Relaxed structures: amorphous As37S63

A learned potential made each cell by melting and quenching, and DFT then relaxed it at 0 K.

A cell of the glass, with its volume free (As36S62), relaxed in r2SCAN+rVV10:
98
Lattice="13.8426 0 0 0 13.8426 0 0 0 13.8426" pbc="T T T"
As 7.263 9.803 0.015
S 0.542 8.989 0.12
As 1.889 10.799 0.201
S 8.171 1.105 0.427
S 1.924 3.684 0.478
S 12.41 0.957 0.765
As 10.925 2.795 0.769
S 6.839 4.694 0.783
As 12.315 6.02 0.879
S 11.13 13.205 0.891
S 3.607 7.578 1.087
S 8.966 10.753 1.215
S 3.851 13.396 1.443
S 10.874 7.592 1.689
S 6.578 8.786 1.949
As 4.73 11.34 1.933
S 9.292 1.802 2.008
S 0.882 11.507 2.095
As 1.696 13.594 2.144
S 12.015 4.128 2.217
As 5.136 4.481 2.277
S 5.858 2.391 2.666
As 2.352 8.497 2.76
As 7.864 10.236 3.141
S 1.215 6.593 3.221
S 6.417 11.992 3.344
S 2.83 3.057 4.024
S 6.143 5.668 3.971
As 4.41 1.486 4.164
S 3.963 8.467 4.392
S 1.745 13.507 4.426
S 11.604 1.608 4.507
As 0.919 1.78 4.491
As 12.141 9.482 4.635
S 12.07 7.209 4.811
As 4.171 6.264 4.888
As 7.886 0.81 5.062
S 13.597 4.412 5.09
S 0.505 9.522 5.112
As 11.35 3.73 5.306
As 0.446 7.19 5.302
S 9.347 12.969 5.518
S 5.299 2.1 6.195
As 10.682 0.739 6.433
S 6.243 0.301 6.529
S 8.999 2.306 6.486
S 4.383 10.985 6.688
S 0.896 1.681 6.759
S 11.532 9.931 6.818
S 4.919 6.768 6.987
S 9.735 9.011 6.987
As 6.227 9.757 7.246
As 0.174 3.794 7.254
As 6.717 5.401 7.274
S 11.77 3.461 7.572
As 9.979 6.776 7.602
S 7.379 11.453 8.294
S 7.885 7.026 8.404
S 2.11 8.89 8.444
S 4.126 12.158 8.356
As 0.029 7.966 8.676
S 5.678 4.405 9.005
As 2.731 1.048 9.339
As 7.082 2.618 9.286
S 5.489 9.178 9.339
S 9.687 0.44 9.472
S 1.026 13.347 9.508
As 11.977 0.631 9.643
S 11.162 6.808 9.56
S 9.043 3.697 9.762
As 5.709 11.398 9.811
As 2.915 7.319 9.861
S 13.124 9.678 9.947
S 1.632 2.894 10.039
S 0.818 6.473 10.212
As 9.908 12.135 10.202
As 10.962 8.99 10.259
As 2.299 12.178 11.002
S 12.15 2.446 11.056
S 11.957 12.672 11.051
S 3.629 0.187 11.27
S 6.594 2.331 11.492
S 7.498 5.885 11.636
As 0.413 2.028 11.781
S 3.275 8.571 11.8
As 8.324 3.739 11.938
S 8.652 12.257 12.113
S 4.167 5.087 12.242
S 11.37 8.907 12.483
S 0.866 12.347 12.757
S 0.444 4.015 12.936
As 9.857 0.128 12.982
S 10.878 5.561 13.01
S 3.683 3.402 13.246
As 5.998 6.249 13.252
As 2.031 7.39 13.276
As 9.839 7.549 13.505
S 5.698 11.447 13.735

A cell of the glass, with its volume free (As38S64), relaxed in r2SCAN+rVV10:
102
Lattice="13.8334 0 0 0 13.8334 0 0 0 13.8334" pbc="T T T"
S 2.002 1.899 0.357
S 6.203 2.638 0.435
S 12.445 11.183 0.771
S 5.573 8.171 0.884
As 5.224 11.283 0.88
S 2.186 11.199 1.025
S 12.917 5.056 1.079
S 5.082 13.562 1.076
As 7.744 8.882 1.24
As 0.52 9.847 1.316
S 7.447 11.153 1.308
As 0.673 0.321 1.365
S 12.473 1.45 1.435
As 10.869 5.93 1.354
As 8.109 3.305 1.586
S 11.411 7.994 2.192
S 8.548 1.205 2.323
As 13.002 3.291 2.597
S 3.657 3.754 2.937
As 5.358 7.703 3.106
S 10.866 3.62 3.322
S 6.981 4.232 3.337
S 10.095 10.731 3.285
S 1.624 0.843 3.387
S 7.549 8.247 3.42
As 5.45 2.538 3.61
S 1.853 6.426 3.565
S 4.216 9.592 3.653
As 10.139 1.541 3.935
S 11.152 7.475 4.188
S 9.347 12.18 4.534
As 3.289 5.073 4.723
As 0.348 13.313 4.67
As 0.124 5.56 4.84
As 0.023 8.759 5.053
As 10.352 9.409 5.147
S 6.795 13.741 5.088
As 7.23 11.528 5.255
S 12.837 1.089 5.577
S 8.957 2.389 5.701
S 1.498 3.998 5.696
As 9.628 4.569 5.686
As 3.567 8.89 5.716
S 5.133 2.689 5.891
S 1.654 10.081 5.943
S 12.352 10.173 6.037
S 1.672 13.031 6.499
S 0.152 7.075 6.554
As 5.258 0.524 6.662
S 6.779 8.03 6.747
S 11.622 4.277 6.798
S 4.497 10.581 6.971
S 1.919 1.042 7.303
S 8.118 4.948 7.42
S 10.362 7.541 7.391
S 7.734 11.371 7.506
As 13.626 1.822 7.571
S 3.242 6.405 8.032
As 6.261 9.749 8.144
As 8.298 7.05 8.2
S 6.561 1.335 8.37
As 10.88 9.452 8.69
S 12.587 0.2 8.796
As 10.852 4.685 8.929
As 2.054 4.748 9.027
As 5.132 5.552 9.013
S 9.548 2.845 9.246
S 12.947 8.905 9.448
S 3.944 3.701 9.664
As 1.928 10.953 9.728
S 3.709 12.503 9.752
As 6.672 13.491 9.863
S 12.5 3.681 10.138
S 2.721 8.933 10.294
S 8.826 0.103 10.434
As 0.296 13.685 10.443
S 9.915 8.813 10.641
S 1.537 1.731 10.726
S 9.382 11.977 10.813
As 10.948 2.169 10.899
S 6.892 3.793 10.873
S 5.186 6.82 10.912
S 1.472 5.793 11.076
S 5.464 0.85 11.549
As 12.051 8.695 11.548
As 8.798 4.88 11.579
S 12.147 6.432 11.879
S 1.574 11.337 11.969
As 3.774 12.917 11.984
S 12.899 0.036 12.345
As 5.642 5.047 12.304
S 5.266 11.236 12.397
S 2.082 4.529 12.518
As 12.221 11.652 12.452
As 0.63 2.735 12.6
As 2.671 9.435 12.593
S 9.896 3.21 12.689
S 9.957 11.879 12.775
S 10.514 6.75 13.068
S 7.58 5.823 13.262
S 0.759 8.39 13.383
As 6.699 0.547 13.57

A cell of the glass, with its volume free (As36S62), relaxed in r2SCAN+rVV10:
98
Lattice="13.764 0 0 0 13.764 0 0 0 13.764" pbc="T T T"
S 10.571 10.828 0.18
S 6.163 3.144 0.301
S 0.546 9.277 0.29
S 8.897 7.631 0.514
S 2.941 11.76 0.527
As 2.477 2.501 0.572
As 10.94 8.651 0.817
S 10.847 0.071 0.902
As 9.155 1.547 1.035
S 10.508 3.383 1.073
S 7.628 12.447 1.055
S 0.424 3.005 1.543
S 5.215 7.935 1.52
S 0.079 12.289 1.737
As 9.789 12.084 1.901
S 4.157 4.852 1.967
As 0.532 5.15 2.106
S 1.561 9.159 2.072
As 6.394 4.237 2.262
As 5.631 10.046 2.271
As 5.266 0.787 2.354
As 1.972 11.389 2.571
S 6.674 12.824 2.858
S 12.212 5.401 2.976
S 7.733 9.843 3.186
As 10.874 3.582 3.306
S 3.367 6.095 3.416
S 6.33 2.403 3.576
S 12.333 1.954 3.84
S 12.045 9.639 3.954
S 3.921 0.115 4.061
S 1.711 5.129 4.141
As 2.828 2.135 4.292
As 13.495 7.967 4.321
S 4.704 9.717 4.307
S 12.156 12.704 4.488
S 7.105 7.078 4.576
S 9.135 0.816 4.687
As 6.778 9.249 5.15
As 11.24 0.803 5.491
S 1.501 8.864 5.478
S 8.129 4.226 5.55
S 4.188 3.308 5.735
As 10.035 5.442 5.841
As 11.887 10.895 5.845
S 9.618 10.873 5.949
S 1.545 1.512 6.059
S 6.51 12.563 6.162
S 12.81 7.028 6.328
As 7.031 5.944 6.541
As 8.241 0.053 6.753
As 1.212 7.149 6.913
S 11.248 3.909 6.995
As 2.517 3.23 7.275
As 5.012 0.828 7.429
S 7.009 1.86 7.467
S 9.002 6.619 7.53
S 3.931 10.783 7.701
S 0.588 11.718 7.873
As 9.127 9.992 7.992
As 2.677 12.604 8.446
As 9.724 3.493 8.638
As 5.984 11.45 8.567
As 12.251 0.56 8.684
S 11.169 9.403 8.819
S 3.779 2.272 8.86
S 1.126 8.352 8.938
S 5.261 7.886 9.035
S 10.135 1.329 9.193
S 13.387 2.429 9.231
S 9.088 11.84 9.377
S 5.249 13.409 9.405
S 6.484 4.872 9.646
S 2.719 5.523 9.777
As 0.105 11.423 10.061
S 1.268 6.769 10.25
As 3.868 9.469 10.216
S 10.758 4.584 10.347
As 5.017 6.377 10.614
S 2.191 12.217 10.637
S 12.437 13.132 10.615
As 10.338 10.444 10.716
S 6.516 3.236 10.827
S 5.473 10.747 10.934
As 12.084 2.918 11.103
S 8.527 9.128 11.114
As 1.641 3.165 11.396
S 13.557 4.345 12.026
As 9.441 7.282 12.094
S 3.559 8.227 12.223
S 6.497 6.719 12.36
S 8.843 1.74 12.547
S 11.602 8.052 12.498
As 7.857 3.774 12.634
S 1.54 1.263 12.704
S 2.888 4.255 12.956
As 5.599 8.627 13.187
As 0.829 11.512 13.513

A cell of the glass, with its volume free (As38S64), relaxed in r2SCAN+rVV10:
102
Lattice="13.908 0 0 0 13.908 0 0 0 13.908" pbc="T T T"
S 2.036 5.112 0.422
S 9.311 4.787 0.606
S 10.501 2.01 0.801
As 6.551 10.05 0.761
S 3.88 5.891 0.94
S 8.937 6.76 0.947
S 4.438 2.696 1.071
As 7.412 3.512 1.163
S 12.917 13.628 1.185
As 12.028 8.756 1.253
S 5.884 12.14 1.288
As 11.908 3.698 1.44
S 12.874 6.644 1.359
S 0.056 9.974 1.534
S 8.688 9.898 1.653
As 11.452 12.091 2.031
S 4.441 1.003 2.235
S 2.541 0.29 2.303
S 2.899 10.491 2.269
S 6.564 5.131 2.484
S 9.474 13.119 2.525
As 4.398 4.431 2.591
As 1.61 8.68 2.576
S 13.539 2.732 2.747
As 10.007 1.362 2.909
S 7.805 1.978 2.918
S 10.916 4.427 3.341
As 4.879 9.926 3.284
As 8.226 9.235 3.804
S 4.564 7.906 4.032
S 9.788 7.617 4.169
As 1.909 1.298 4.302
As 12.774 3.887 4.538
S 1.117 9.031 4.828
S 0.213 13.817 4.769
S 9.574 10.74 4.866
S 4.829 10.991 5.301
As 8.186 3.207 5.431
S 2.808 5.826 5.373
As 1.864 12.312 5.407
S 5.929 3.035 5.524
As 0.787 6.941 5.619
S 3.267 0.17 5.727
As 10.825 9.013 5.658
S 11.798 2.268 5.807
As 6.991 13.721 6.231
S 8.814 1.18 6.323
As 4.427 9.071 6.439
S 2.307 4.222 6.546
S 12.043 12.086 6.539
S 6.55 8.311 6.661
As 5.907 4.841 6.98
S 11.816 6.132 7.015
S 8.099 4.664 7.336
S 8.048 12.124 7.494
S 9.606 8.793 7.59
S 1.499 11.995 7.642
As 12.716 2.838 7.79
S 1.073 7.604 7.76
As 13.469 10.772 7.757
S 5.781 0.483 8.047
As 11.617 13.32 8.439
S 4.784 10.378 8.477
S 13.394 0.867 8.565
As 3.083 4.933 8.646
As 10.434 6.952 8.634
As 13.399 6.24 8.73
As 6.672 9.213 8.749
S 10.601 3.025 8.828
S 5.075 3.819 8.848
As 7.005 13.019 9.316
S 1.846 3.329 9.648
S 12.69 11.754 9.68
S 12.165 7.835 9.784
S 5.704 7.445 9.923
S 8.517 0.688 9.999
S 10.7 4.504 10.093
As 7.349 5.926 10.437
As 3.2 8.716 10.821
S 1.016 9.52 10.885
S 2.525 12.52 11.075
S 4.397 1.354 11.305
S 8.954 7.322 11.301
S 2.896 6.554 11.438
As 9.319 13.235 11.64
As 2.954 3.124 11.653
S 11.291 0.406 11.761
S 13.731 5.496 12.09
As 1.717 10.942 12.517
S 1.437 1.738 12.573
S 6.551 5.527 12.568
S 7.229 10.737 12.58
As 3.088 0.118 12.658
S 11.897 8.538 12.906
S 3.521 9.584 12.915
As 1.33 6.868 13.048
As 6.298 12.766 13.035
As 12.602 12.816 12.998
As 7.575 7.454 13.128
As 11.918 6.284 13.211
S 8.115 0.191 13.372
S 10.958 11.456 13.766

A cell of the glass, with its volume free (As36S62), relaxed in r2SCAN+rVV10:
98
Lattice="13.6905 0 0 0 13.6905 0 0 0 13.6905" pbc="T T T"
S 12.086 3.089 0.146
S 3.45 12.005 0.214
As 10.861 5.889 0.262
As 12.613 1.041 0.929
S 4.474 6.476 0.855
S 10.738 8.084 0.915
S 8.388 11.862 0.902
S 1.545 4.613 1.028
S 1.799 8.9 0.951
S 5.168 12.781 1.001
S 6.074 9.522 1.108
As 7.426 2.105 1.187
S 7.85 4.373 1.323
As 1.717 0.167 1.935
As 2.709 10.683 1.999
As 8.046 10.037 2.213
S 0.722 11.788 2.227
As 4.809 3.758 2.621
S 0.068 1.435 2.86
S 12.587 5.82 2.912
S 6.124 1.876 2.996
As 11.657 7.921 2.978
S 8.202 7.015 3.17
S 10.613 2.655 3.518
S 10.46 10.89 3.514
As 7.93 4.745 3.57
S 2.889 3.394 3.766
S 5.755 5.162 4.101
S 7.034 10.764 4.136
As 11.22 13.015 4.058
S 9.73 7.696 4.28
As 12.165 4.175 4.396
S 9.094 13.566 4.572
S 1.709 9.073 4.976
S 3.991 13.638 5.065
As 8.933 11.318 5.2
S 2.145 12.844 5.422
As 9.829 2.615 5.691
As 3.51 3.682 5.908
S 10.552 4.823 5.865
S 3.203 5.933 6.026
S 12.278 8.525 6.057
S 11.963 12.223 6.087
S 6.5 1.674 6.208
As 2.729 10.752 6.191
S 1.499 2.927 6.701
S 11.665 1.978 6.865
As 0.707 8.462 6.921
As 4.598 0.761 7.123
S 6.701 3.35 7.361
S 6.462 6.867 7.401
As 10.781 7.671 7.527
As 5.527 8.938 7.476
S 1.016 10.624 7.645
As 11.579 13.627 7.815
S 5.48 12.541 7.928
As 4.365 6.031 7.978
As 13.016 5.125 8.266
S 9.364 13.353 8.3
S 10.155 9.625 8.546
S 3.7 8.102 8.606
As 2.047 3.275 8.895
S 6.76 9.899 9.125
S 1.414 5.381 9.231
As 7.019 2.231 9.326
S 12.061 6.926 9.255
S 11.824 10.528 9.272
As 2.211 12.715 9.391
S 0.067 2.217 9.573
S 8.963 3.149 9.895
S 12.444 3.719 9.963
As 7.879 8.142 10.053
S 3.4 10.955 10.204
As 5.119 12.474 10.243
S 5.563 3.659 10.45
S 0.308 12.65 10.531
As 9.654 12.719 10.515
S 3.639 0.451 10.587
S 0.656 9.259 11.074
S 11.119 0.613 11.259
As 12.098 9.342 11.294
S 6.332 7.158 11.424
S 7.92 0.203 11.512
As 9.352 1.962 11.825
S 8.659 9.335 11.85
S 2.477 6.713 12.05
S 9.469 6.004 12.153
S 6.386 3.897 12.26
As 0.758 11.207 12.262
S 12.783 6.145 12.761
S 12.254 11.033 12.811
As 0.206 4.168 12.939
As 7.92 7.462 13.024
S 5.704 2.225 13.346
As 3.319 4.985 13.287
As 3.577 8.206 13.338
S 0.881 0.629 13.548
As 6.472 11.34 13.491

A cell of the glass, with its volume free (As38S64), relaxed in r2SCAN+rVV10:
102
Lattice="13.8557 0 0 0 13.8557 0 0 0 13.8557" pbc="T T T"
As 1.638 3.2 0.134
As 8.804 10.394 0.28
S 7.454 8.612 0.522
S 3.637 12.626 0.556
As 6.11 2.801 0.732
S 8.74 5.288 0.725
As 1.238 7.33 0.702
As 12.499 1.434 0.773
S 7.177 11.845 0.766
As 1.573 13.388 0.829
S 11.828 6.994 1.248
S 10.805 2.838 1.333
S 3.342 7.848 1.331
S 11.606 13.261 1.365
S 4.128 2.368 1.841
S 0.39 9.022 1.992
As 2.46 9.934 1.986
As 9.719 6.759 2.146
S 5.814 5.357 2.307
S 9.93 10.333 2.321
S 7.484 2.199 2.411
S 0.323 5.104 2.839
S 1.028 12.248 2.756
S 13.435 1.524 2.874
As 4.12 4.195 3.254
As 12.882 13.222 3.284
As 12.604 6.684 3.397
As 7.281 4.137 3.638
S 8.531 10.731 3.722
S 10.674 5.505 3.822
S 5.519 8.927 3.808
As 8.345 13.01 3.771
S 4.958 12.623 4.007
S 3.728 0.286 4.549
As 0.377 3.922 4.774
As 3.872 7.708 4.802
S 5.513 3.552 4.937
S 8.136 7.32 5.039
As 10.379 1.619 5.096
S 2.566 9.544 5.135
S 11.777 9.87 5.135
S 6.626 12.79 5.24
S 9.816 13.33 5.51
As 6.676 8.919 5.771
S 0.868 0.725 5.909
S 2.282 4.522 5.942
S 8.68 2.862 6.009
S 13.44 10.545 6.082
S 12.969 5.179 6.218
As 2.582 13.109 6.264
As 9.83 7.458 6.538
As 1.013 8.796 6.61
S 10.325 9.699 6.589
S 5.02 7.68 6.781
S 11.757 1.823 6.907
As 12.95 13.733 7.07
S 8.006 1.687 7.56
S 4.968 11.088 7.618
As 0.753 4.404 7.655
S 3.463 0.421 8.014
S 6.986 5.113 7.95
As 6.272 3.027 8.331
S 8.637 7.838 8.44
S 1.559 10.151 8.373
S 12.345 7.704 8.635
S 1.522 6.211 8.75
As 3.716 9.832 9.057
As 4.892 12.843 9.059
S 10.377 12.85 9.099
S 13.651 0.356 9.169
As 8.807 5.676 9.218
S 12.427 4.623 9.849
As 11.519 0.829 9.925
As 11.24 9.151 10.043
As 13.582 6.585 10.173
S 3.534 11.632 10.446
S 6.699 2.626 10.494
S 8.81 2.763 10.512
As 2.155 3.164 10.507
As 6.217 7.561 10.472
S 12.935 10.487 10.802
As 13.545 3.108 11.098
S 6.917 9.659 11.051
S 7.898 6.196 11.205
As 10.148 12.153 11.251
S 2.702 5.189 11.518
S 8.122 13.214 11.513
S 11.305 7.938 11.957
S 11.673 13.703 11.979
S 2.307 1.809 12.265
S 4.961 7.44 12.354
S 9.283 2.559 12.476
S 1.061 8.531 12.551
As 12.834 9.498 12.83
S 13.741 4.307 13.009
As 5.781 9.443 13.028
S 0.784 11.944 13.108
S 3.274 4.675 13.407
As 2.661 10.702 13.425
S 6.041 0.802 13.47
As 10.46 4.294 13.496
As 8.089 13.768 13.698
